Relaxed structures from a DFT study of the 180° domain wall on (11-20) in wurtzite SiC

They can include metastable forms and reference structures, such as a clean host or a free molecule. Learned potentials proposed many of the starting structures, and made any amorphous part.

The unit cell (SiC), relaxed in r2SCAN+rVV10:
{"group": "P6_3mc", "cell": {"a": 3.011, "c": 5.062}, "sites": [["C", "2b", "1/3", "2/3", 0.4366], ["Si", "2b", "1/3", "2/3", 0.0634]]}

The unit cell (SiC), relaxed in LDA:
{"group": "P6_3mc", "cell": {"a": 2.995, "c": 5.038}, "sites": [["C", "2b", "1/3", "2/3", 0.4364], ["Si", "2b", "1/3", "2/3", 0.0636]]}

The unit cell (SiC), relaxed in HSE06:
{"group": "P6_3mc", "cell": {"a": 3.01, "c": 5.057}, "sites": [["C", "2b", "1/3", "2/3", 0.4366], ["Si", "2b", "1/3", "2/3", 0.0634]]}

The unit cell (SiC), relaxed in r2SCAN:
{"group": "P6_3mc", "cell": {"a": 3.014, "c": 5.066}, "sites": [["C", "2b", "1/3", "2/3", 0.4366], ["Si", "2b", "1/3", "2/3", 0.0634]]}

The unit cell (SiC), relaxed in PBEsol:
{"group": "P6_3mc", "cell": {"a": 3.014, "c": 5.07}, "sites": [["C", "2b", "1/3", "2/3", 0.4364], ["Si", "2b", "1/3", "2/3", 0.0636]]}
